Relaxed surfaces of SrPt2O5 (P42/mnm)

Miller indices refer to the conventional cell with roughly a = 11.3 Å, c = 3.2 Å. A slab's termination, or an adsorbate's site, needn't be the most stable one. Unless it was free, the lattice is the bulk crystal's, which may come from another functional.

A (100) slab with H2O added as an adsorbate (2 H, 41 O, 16 Pt and 8 Sr atoms), relaxed in r2SCAN with the first 22 atoms held:
67
Lattice="6.3499 0 0 0 11.2182 0 0 0 26.1092" pbc="T T F"
O 3.166 2.989 6.267
O 6.341 2.99 6.266
Pt 1.578 2.124 7.08
Pt 4.753 2.124 7.08
O 1.582 9.693 7.3
O 4.757 9.693 7.3
O 3.167 1.01 7.723
O 6.342 1.01 7.724
Sr 1.585 7.287 7.807
Sr 4.76 7.287 7.807
O 3.171 5.379 8.441
O 6.346 5.379 8.441
Pt 3.17 10.317 8.421
Pt 6.345 10.317 8.421
O 1.582 2.873 8.938
O 4.757 2.873 8.938
O 3.172 8.43 9.115
O 6.347 8.429 9.115
Pt 1.583 4.754 9.582
Pt 4.758 4.754 9.582
O 1.582 10.964 9.555
O 4.757 10.964 9.555
Sr 3.17 1.53 10.242
Sr 6.345 1.529 10.242
O 1.585 6.635 10.31
O 4.759 6.634 10.311
O 3.171 4.17 10.709
O 6.346 4.171 10.708
Pt 3.172 7.711 10.972
Pt 6.347 7.711 10.97
O 1.584 8.814 11.596
O 4.761 8.813 11.597
O 1.583 2.389 12.025
O 4.759 2.39 12.025
Pt 3.172 3.492 12.65
Pt 6.346 3.494 12.647
O 3.171 7.044 12.887
O 6.347 7.036 12.879
O 1.585 4.57 13.302
O 4.758 4.571 13.301
Sr 3.174 9.71 13.355
Sr 6.349 9.712 13.356
Pt 1.584 6.457 13.991
Pt 4.76 6.456 13.99
O 1.591 0.238 14.085
O 4.768 0.24 14.085
O 3.18 2.784 14.522
O 6.346 2.781 14.518
O 1.574 8.338 14.632
O 4.763 8.337 14.633
O 3.173 5.845 15.138
O 6.347 5.854 15.103
Pt 0.005 0.893 15.216
Pt 3.181 0.9 15.212
Sr 1.567 3.963 15.863
Sr 4.776 3.966 15.872
O 3.189 10.185 15.931
O 0.014 10.191 15.964
O 1.594 1.523 16.331
O 4.766 1.522 16.331
Pt 1.614 9.022 16.497
Pt 4.771 9.023 16.496
O 0.015 8.031 17.229
O 3.191 8.109 17.27
H 0.007 6.365 17.373
O 6.342 5.391 17.679
H 6.328 5.462 18.639

A (100) slab with H2O added as an adsorbate (2 H, 41 O, 16 Pt and 8 Sr atoms), relaxed in r2SCAN with the first 22 atoms held:
67
Lattice="6.3499 0 0 0 11.2182 0 0 0 26.1092" pbc="T T F"
O 3.166 2.989 6.267
O 6.341 2.99 6.266
Pt 1.578 2.124 7.08
Pt 4.753 2.124 7.08
O 1.582 9.693 7.3
O 4.757 9.693 7.3
O 3.167 1.01 7.723
O 6.342 1.01 7.724
Sr 1.585 7.287 7.807
Sr 4.76 7.287 7.807
O 3.171 5.379 8.441
O 6.346 5.379 8.441
Pt 3.17 10.317 8.421
Pt 6.345 10.317 8.421
O 1.582 2.873 8.938
O 4.757 2.873 8.938
O 3.172 8.43 9.115
O 6.347 8.429 9.115
Pt 1.583 4.754 9.582
Pt 4.758 4.754 9.582
O 1.582 10.964 9.555
O 4.757 10.964 9.555
Sr 3.17 1.528 10.245
Sr 6.345 1.528 10.245
O 1.585 6.633 10.314
O 4.759 6.632 10.316
O 3.171 4.175 10.699
O 6.346 4.175 10.699
Pt 3.172 7.708 10.977
Pt 6.347 7.708 10.977
O 1.584 8.81 11.596
O 4.76 8.811 11.599
O 1.582 2.423 12.007
O 4.758 2.425 12.002
Pt 3.168 3.525 12.631
Pt 6.346 3.526 12.629
O 0 7.061 12.918
O 3.168 7.062 12.919
O 1.582 4.597 13.287
O 4.757 4.602 13.294
Sr 0.011 9.678 13.359
Sr 3.156 9.676 13.358
O 1.578 0.29 14.035
O 4.749 0.32 14.024
Pt 1.584 6.478 14.044
Pt 4.759 6.481 14.031
O 0.003 2.818 14.499
O 3.158 2.816 14.501
O 4.767 8.37 14.657
O 1.586 8.329 14.761
Pt 3.171 0.921 15.173
Pt 6.328 0.922 15.168
O 3.176 5.841 15.172
O 6.342 5.841 15.173
Sr 1.581 3.97 15.79
Sr 4.756 3.964 15.791
O 3.167 10.226 15.786
O 6.322 10.227 15.79
O 4.753 1.533 16.311
O 1.571 1.461 16.372
Pt 4.737 9.124 16.502
Pt 1.572 9.223 16.548
O 3.172 8.277 17.335
O 6.323 8.301 17.365
H 1.523 0.296 17.491
O 1.529 10.655 18.069
H 0.64 10.549 18.442

A (100) slab with H2O added as an adsorbate (2 H, 41 O, 16 Pt and 8 Sr atoms), relaxed in r2SCAN with the first 22 atoms held:
67
Lattice="6.3499 0 0 0 11.2182 0 0 0 26.1092" pbc="T T F"
O 3.166 2.989 6.267
O 6.341 2.99 6.266
Pt 1.578 2.124 7.08
Pt 4.753 2.124 7.08
O 1.582 9.693 7.3
O 4.757 9.693 7.3
O 3.167 1.01 7.723
O 6.342 1.01 7.724
Sr 1.585 7.287 7.807
Sr 4.76 7.287 7.807
O 3.171 5.379 8.441
O 6.346 5.379 8.441
Pt 3.17 10.317 8.421
Pt 6.345 10.317 8.421
O 1.582 2.873 8.938
O 4.757 2.873 8.938
O 3.172 8.43 9.115
O 6.347 8.429 9.115
Pt 1.583 4.754 9.582
Pt 4.758 4.754 9.582
O 1.582 10.964 9.555
O 4.757 10.964 9.555
Sr 3.17 1.541 10.247
Sr 6.345 1.54 10.249
O 1.584 6.63 10.304
O 4.76 6.63 10.304
O 3.171 4.185 10.712
O 6.346 4.18 10.711
Pt 3.172 7.696 10.966
Pt 6.347 7.697 10.968
O 1.585 8.796 11.591
O 4.759 8.796 11.591
O 1.583 2.415 12.024
O 4.759 2.414 12.023
Pt 3.171 3.508 12.662
Pt 6.346 3.511 12.664
O 3.171 6.986 12.871
O 6.346 6.979 12.865
O 1.584 4.574 13.341
O 4.759 4.572 13.345
Sr 3.172 9.718 13.295
Sr 6.347 9.725 13.297
O 1.579 0.236 14.01
O 4.766 0.239 14.01
Pt 1.588 6.455 14.007
Pt 4.754 6.455 14.007
O 3.172 2.775 14.506
O 6.348 2.795 14.521
O 1.569 8.351 14.589
O 4.776 8.35 14.589
Pt 3.173 0.901 15.138
Pt 6.348 0.896 15.158
O 3.171 5.896 15.168
O 6.347 5.938 15.188
Sr 1.574 3.932 15.992
Sr 4.77 3.932 15.992
O 6.348 10.238 15.956
O 3.173 10.252 15.973
O 1.598 1.456 16.275
O 4.746 1.458 16.275
Pt 1.624 9.085 16.434
Pt 4.723 9.085 16.434
H -0.001 7.13 16.481
O 0 7.958 17.033
O 3.175 8.149 17.198
O 6.347 4.18 17.707
H 6.349 3.885 18.617

A (100) slab with H2O added as an adsorbate (2 H, 41 O, 16 Pt and 8 Sr atoms), relaxed in r2SCAN with the first 22 atoms held:
67
Lattice="6.3499 0 0 0 11.2182 0 0 0 26.1092" pbc="T T F"
O 3.166 2.989 6.267
O 6.341 2.99 6.266
Pt 1.578 2.124 7.08
Pt 4.753 2.124 7.08
O 1.582 9.693 7.3
O 4.757 9.693 7.3
O 3.167 1.01 7.723
O 6.342 1.01 7.724
Sr 1.585 7.287 7.807
Sr 4.76 7.287 7.807
O 3.171 5.379 8.441
O 6.346 5.379 8.441
Pt 3.17 10.317 8.421
Pt 6.345 10.317 8.421
O 1.582 2.873 8.938
O 4.757 2.873 8.938
O 3.172 8.43 9.115
O 6.347 8.429 9.115
Pt 1.583 4.754 9.582
Pt 4.758 4.754 9.582
O 1.582 10.964 9.555
O 4.757 10.964 9.555
Sr 3.17 1.541 10.246
Sr 6.345 1.539 10.248
O 1.584 6.631 10.306
O 4.76 6.631 10.305
O 3.171 4.183 10.713
O 6.346 4.178 10.712
Pt 3.172 7.698 10.965
Pt 6.347 7.7 10.968
O 1.585 8.8 11.59
O 4.759 8.801 11.589
O 1.583 2.406 12.028
O 4.759 2.406 12.028
Pt 3.171 3.502 12.663
Pt 6.346 3.506 12.665
O 3.172 6.991 12.87
O 6.346 6.999 12.871
O 1.583 4.572 13.338
O 4.76 4.57 13.341
Sr 3.172 9.717 13.293
Sr 6.347 9.717 13.308
O 1.583 0.216 14.04
O 4.765 0.22 14.04
Pt 1.59 6.455 14.004
Pt 4.753 6.455 14.004
O 3.172 2.765 14.507
O 6.348 2.79 14.522
O 1.58 8.353 14.593
O 4.764 8.353 14.594
Pt 3.174 0.893 15.161
Pt 6.349 0.894 15.175
O 3.171 5.886 15.158
O 6.347 5.937 15.182
Sr 1.574 3.935 15.99
Sr 4.771 3.935 15.99
O 0 10.262 16.012
O 3.175 10.31 16.116
O 1.597 1.466 16.287
O 4.749 1.469 16.287
H 0.001 7.134 16.418
Pt 1.627 9.095 16.439
Pt 4.724 9.096 16.44
O 0.002 7.949 16.994
O 3.176 8.133 17.176
O 6.348 4.188 17.704
H 6.345 3.899 18.617

A (100) slab with NH3 added as an adsorbate (3 H, 1 N, 40 O, 16 Pt and 8 Sr atoms), relaxed in r2SCAN with the first 22 atoms held:
68
Lattice="6.3499 0 0 0 11.2182 0 0 0 26.1092" pbc="T T F"
O 3.166 2.989 6.267
O 6.341 2.99 6.266
Pt 1.578 2.124 7.08
Pt 4.753 2.124 7.08
O 1.582 9.693 7.3
O 4.757 9.693 7.3
O 3.167 1.01 7.723
O 6.342 1.01 7.724
Sr 1.585 7.287 7.807
Sr 4.76 7.287 7.807
O 3.171 5.379 8.441
O 6.346 5.379 8.441
Pt 3.17 10.317 8.421
Pt 6.345 10.317 8.421
O 1.582 2.873 8.938
O 4.757 2.873 8.938
O 3.172 8.43 9.115
O 6.347 8.429 9.115
Pt 1.583 4.754 9.582
Pt 4.758 4.754 9.582
O 1.582 10.964 9.555
O 4.757 10.964 9.555
Sr 3.17 1.529 10.244
Sr 6.345 1.529 10.244
O 1.585 6.633 10.312
O 4.76 6.632 10.313
O 3.171 4.177 10.704
O 6.346 4.177 10.704
Pt 3.172 7.707 10.975
Pt 6.348 7.707 10.975
O 1.585 8.809 11.598
O 4.76 8.807 11.6
O 1.583 2.409 12.014
O 4.758 2.41 12.012
Pt 3.169 3.511 12.638
Pt 6.346 3.51 12.638
O 0 7.041 12.901
O 3.169 7.04 12.901
O 1.583 4.586 13.302
O 4.758 4.587 13.298
Sr 3.172 9.7 13.353
Sr 6.347 9.699 13.353
O 1.582 0.252 14.048
O 4.757 0.254 14.046
Pt 1.584 6.461 14.024
Pt 4.759 6.465 14.017
O 3.171 2.789 14.5
O 6.341 2.789 14.5
O 1.589 8.344 14.661
O 4.763 8.345 14.658
Pt 3.168 0.901 15.183
Pt 6.345 0.901 15.183
O 3.181 5.854 15.161
O 6.338 5.854 15.161
Sr 4.756 3.931 15.811
Sr 1.583 3.942 15.872
O 3.168 10.203 15.889
O 6.341 10.202 15.889
O 1.581 1.504 16.31
O 4.757 1.517 16.307
Pt 1.578 9.086 16.512
Pt 4.753 9.079 16.511
O 3.168 8.186 17.314
O 6.344 8.187 17.314
H 0.793 6.355 17.733
H 2.378 6.358 17.727
N 1.588 5.728 17.921
H 1.591 5.591 18.926

A (100) slab with NH3 added as an adsorbate (3 H, 1 N, 40 O, 16 Pt and 8 Sr atoms), relaxed in r2SCAN with the first 22 atoms held:
68
Lattice="6.3499 0 0 0 11.2182 0 0 0 26.1092" pbc="T T F"
O 3.166 2.989 6.267
O 6.341 2.99 6.266
Pt 1.578 2.124 7.08
Pt 4.753 2.124 7.08
O 1.582 9.693 7.3
O 4.757 9.693 7.3
O 3.167 1.01 7.723
O 6.342 1.01 7.724
Sr 1.585 7.287 7.807
Sr 4.76 7.287 7.807
O 3.171 5.379 8.441
O 6.346 5.379 8.441
Pt 3.17 10.317 8.421
Pt 6.345 10.317 8.421
O 1.582 2.873 8.938
O 4.757 2.873 8.938
O 3.172 8.43 9.115
O 6.347 8.429 9.115
Pt 1.583 4.754 9.582
Pt 4.758 4.754 9.582
O 1.582 10.964 9.555
O 4.757 10.964 9.555
Sr 3.17 1.53 10.245
Sr 6.345 1.528 10.245
O 1.585 6.632 10.312
O 4.76 6.632 10.312
O 3.171 4.176 10.705
O 6.346 4.176 10.703
Pt 3.172 7.707 10.974
Pt 6.347 7.708 10.974
O 1.585 8.81 11.595
O 4.76 8.811 11.595
O 1.583 2.411 12.015
O 4.757 2.411 12.015
Pt 3.17 3.512 12.643
Pt 6.345 3.513 12.637
O 3.172 7.046 12.901
O 6.346 7.044 12.9
O 1.582 4.591 13.298
O 4.758 4.591 13.298
Sr 3.172 9.696 13.352
Sr 6.347 9.694 13.354
O 1.574 0.26 14.044
O 4.764 0.261 14.045
Pt 1.584 6.473 14.021
Pt 4.759 6.472 14.021
O 3.17 2.789 14.508
O 6.344 2.791 14.499
O 1.589 8.353 14.659
O 4.765 8.353 14.659
Pt 3.168 0.893 15.176
Pt 6.343 0.902 15.184
O 3.172 5.863 15.167
O 6.346 5.866 15.162
Sr 1.565 3.965 15.828
Sr 4.774 3.964 15.828
O 3.165 10.201 15.877
O 6.34 10.209 15.887
O 1.6 1.5 16.311
O 4.736 1.5 16.311
Pt 1.576 9.092 16.524
Pt 4.75 9.092 16.524
O 3.167 8.232 17.345
O 6.342 8.236 17.349
H 0.78 2.359 17.904
H 5.555 2.363 17.918
N 6.344 3.013 18.012
H 0.004 3.357 18.967

A (100) slab with NH3 added as an adsorbate (3 H, 1 N, 40 O, 16 Pt and 8 Sr atoms), relaxed in r2SCAN with the first 22 atoms held:
68
Lattice="6.3499 0 0 0 11.2182 0 0 0 26.1092" pbc="T T F"
O 3.166 2.989 6.267
O 6.341 2.99 6.266
Pt 1.578 2.124 7.08
Pt 4.753 2.124 7.08
O 1.582 9.693 7.3
O 4.757 9.693 7.3
O 3.167 1.01 7.723
O 6.342 1.01 7.724
Sr 1.585 7.287 7.807
Sr 4.76 7.287 7.807
O 3.171 5.379 8.441
O 6.346 5.379 8.441
Pt 3.17 10.317 8.421
Pt 6.345 10.317 8.421
O 1.582 2.873 8.938
O 4.757 2.873 8.938
O 3.172 8.43 9.115
O 6.347 8.429 9.115
Pt 1.583 4.754 9.582
Pt 4.758 4.754 9.582
O 1.582 10.964 9.555
O 4.757 10.964 9.555
Sr 3.171 1.525 10.243
Sr 6.344 1.525 10.243
O 1.584 6.634 10.313
O 4.759 6.633 10.316
O 3.17 4.173 10.699
O 6.347 4.173 10.699
Pt 3.172 7.71 10.978
Pt 6.347 7.71 10.978
O 1.585 8.813 11.597
O 4.759 8.812 11.604
O 1.583 2.411 12.009
O 4.759 2.413 12.004
Pt 3.169 3.516 12.628
Pt 6.347 3.516 12.627
O 3.169 7.059 12.914
O 6.349 7.058 12.914
O 1.583 4.59 13.281
O 4.758 4.6 13.285
Sr 0.014 9.674 13.374
Sr 3.155 9.673 13.377
Pt 1.584 6.477 14.035
Pt 4.759 6.478 14.028
O 1.583 0.285 14.059
O 4.758 0.292 14.055
O 3.169 2.804 14.496
O 6.347 2.805 14.496
O 4.762 8.363 14.666
O 1.585 8.324 14.753
Pt 3.175 0.919 15.191
Pt 6.339 0.919 15.191
O 3.177 5.841 15.167
O 6.341 5.839 15.167
Sr 1.583 3.967 15.77
Sr 4.758 3.959 15.783
O 3.173 10.22 15.833
O 6.341 10.217 15.828
O 4.758 1.536 16.333
O 1.583 1.509 16.365
Pt 4.756 9.099 16.519
Pt 1.581 9.194 16.581
O 6.325 8.249 17.373
O 3.191 8.254 17.378
H 1.581 0.195 17.737
N 1.579 10.468 18.169
H 0.743 10.304 18.724
H 2.414 10.302 18.723

A (100) slab (40 O, 16 Pt and 8 Sr atoms), relaxed in r2SCAN with the first 22 atoms held:
64
Lattice="6.3499 0 0 0 11.2182 0 0 0 26.1092" pbc="T T F"
O 3.166 2.989 6.267
O 6.341 2.99 6.266
Pt 1.578 2.124 7.08
Pt 4.753 2.124 7.08
O 1.582 9.693 7.3
O 4.757 9.693 7.3
O 3.167 1.01 7.723
O 6.342 1.01 7.724
Sr 1.585 7.287 7.807
Sr 4.76 7.287 7.807
O 3.171 5.379 8.441
O 6.346 5.379 8.441
Pt 3.17 10.317 8.421
Pt 6.345 10.317 8.421
O 1.582 2.873 8.938
O 4.757 2.873 8.938
O 3.172 8.43 9.115
O 6.347 8.429 9.115
Pt 1.583 4.754 9.582
Pt 4.758 4.754 9.582
O 1.582 10.964 9.555
O 4.757 10.964 9.555
Sr 3.17 1.527 10.244
Sr 6.345 1.527 10.243
O 1.584 6.633 10.314
O 4.759 6.633 10.314
O 3.171 4.175 10.7
O 6.346 4.175 10.7
Pt 3.172 7.708 10.977
Pt 6.347 7.708 10.977
O 1.584 8.81 11.6
O 4.759 8.81 11.6
O 1.583 2.412 12.009
O 4.758 2.412 12.009
Pt 3.17 3.515 12.631
Pt 6.345 3.515 12.631
O 3.171 7.049 12.909
O 6.346 7.049 12.909
O 1.583 4.592 13.293
O 4.758 4.591 13.293
Sr 3.172 9.695 13.366
Sr 6.347 9.696 13.365
Pt 1.584 6.469 14.028
Pt 4.759 6.469 14.028
O 1.582 0.259 14.053
O 4.757 0.259 14.053
O 3.169 2.794 14.493
O 6.345 2.794 14.493
O 1.587 8.349 14.673
O 4.762 8.349 14.673
Pt 3.169 0.906 15.187
Pt 6.344 0.906 15.187
O 3.172 5.842 15.168
O 6.346 5.842 15.168
Sr 1.582 3.935 15.802
Sr 4.757 3.936 15.801
O 3.168 10.213 15.884
O 6.343 10.213 15.884
O 1.582 1.529 16.309
O 4.757 1.53 16.308
Pt 1.58 9.1 16.531
Pt 4.755 9.101 16.531
O 3.169 8.236 17.346
O 6.345 8.236 17.346
